Relaxed surfaces of YIr2Si2 (I4/mmm)

Miller indices refer to the conventional cell with roughly a = 4.0 Å, c = 10.0 Å. A slab's termination, or an adsorbate's site, needn't be the most stable one. Unless it was free, the lattice is the bulk crystal's, which may come from another functional.

A (001) slab (4 Ir, 4 Si and 2 Y atoms), relaxed in RPBE with the first 6 atoms held:
10
Lattice="4.0986 0 0 0 4.0986 0 0 0 24.1201" pbc="T T F"
Y 0 0 6.665
Si 2.049 2.049 7.523
Ir 2.049 0 8.91
Ir 0 2.049 8.91
Si 0 0 10.199
Y 2.049 2.049 11.421
Si 0 0 12.682
Ir 2.049 0 13.906
Ir 0 2.049 13.906
Si 2.049 2.049 15.133

A (001) slab (4 Ir, 4 Si and 2 Y atoms), relaxed in RPBE with the first 6 atoms held:
10
Lattice="4.0986 0 0 0 4.0986 0 0 0 24.1201" pbc="T T F"
Si 2.049 2.049 6.516
Ir 2.049 0 7.742
Ir 0 2.049 7.742
Si 0 0 8.977
Y 2.049 2.049 10.199
Si 0 0 11.421
Ir 2.049 0 12.725
Ir 0 2.049 12.725
Si 2.049 2.049 14.108
Y 0 0 14.962

A (001) slab with CO added as an adsorbate (1 C, 8 Ir, 1 O, 8 Si and 4 Y atoms), relaxed in RPBE with the first 12 atoms held:
22
Lattice="4.0986 4.0986 0 -4.0986 4.0986 0 0 0 24.1201" pbc="T T F"
Si -2.049 2.049 6.516
Si 2.049 2.049 6.516
Ir 0 2.049 7.742
Ir -2.049 4.099 7.742
Ir 2.049 4.099 7.742
Ir 0 6.148 7.742
Si 0 0 8.977
Si 0 4.099 8.977
Y -2.049 2.049 10.199
Y 2.049 2.049 10.199
Si 0 0 11.421
Si 0 4.099 11.421
Ir -2.053 4.144 12.641
Ir 0.022 2.051 12.711
Ir 2.051 4.086 12.727
Ir -0.038 6.154 12.68
Si 1.998 6.16 13.896
Si -2.012 6.17 14.144
Y -0.087 3.902 15.13
Y -3.869 4.121 15.252
C -2.063 2.509 15.792
O -0.891 1.975 16.324

A (001) slab with CO added as an adsorbate (1 C, 8 Ir, 1 O, 8 Si and 4 Y atoms), relaxed in RPBE with the first 12 atoms held:
22
Lattice="4.0986 4.0986 0 -4.0986 4.0986 0 0 0 24.1201" pbc="T T F"
Si -2.049 2.049 6.516
Si 2.049 2.049 6.516
Ir 0 2.049 7.742
Ir -2.049 4.099 7.742
Ir 2.049 4.099 7.742
Ir 0 6.148 7.742
Si 0 0 8.977
Si 0 4.099 8.977
Y -2.049 2.049 10.199
Y 2.049 2.049 10.199
Si 0 0 11.421
Si 0 4.099 11.421
Ir -0.026 2.046 12.728
Ir -2.053 4.073 12.728
Ir 2.053 4.139 12.667
Ir 0.04 6.151 12.667
Si 2.072 2.072 13.881
Si 2.048 6.147 14.167
Y -0.014 4.084 15.061
Y 3.96 3.96 15.265
C 2.23 2.23 15.828
O 1.363 1.363 16.388

A (001) slab (8 Ir, 8 Si and 4 Y atoms), relaxed in RPBE with the first 12 atoms held:
20
Lattice="4.0986 4.0986 0 -4.0986 4.0986 0 0 0 24.1201" pbc="T T F"
Si -2.049 2.049 6.516
Si 2.049 2.049 6.516
Ir 0 2.049 7.742
Ir -2.049 4.099 7.742
Ir 2.049 4.099 7.742
Ir 0 6.148 7.742
Si 0 0 8.977
Si 0 4.099 8.977
Y -2.049 2.049 10.199
Y 2.049 2.049 10.199
Si 0 0 11.421
Si 0 4.099 11.421
Ir 0 2.049 12.726
Ir -2.049 4.099 12.725
Ir 2.049 4.099 12.727
Ir 0 6.148 12.727
Si -2.049 2.05 14.109
Si 2.049 2.049 14.109
Y 0 0 14.964
Y 0 4.099 14.964
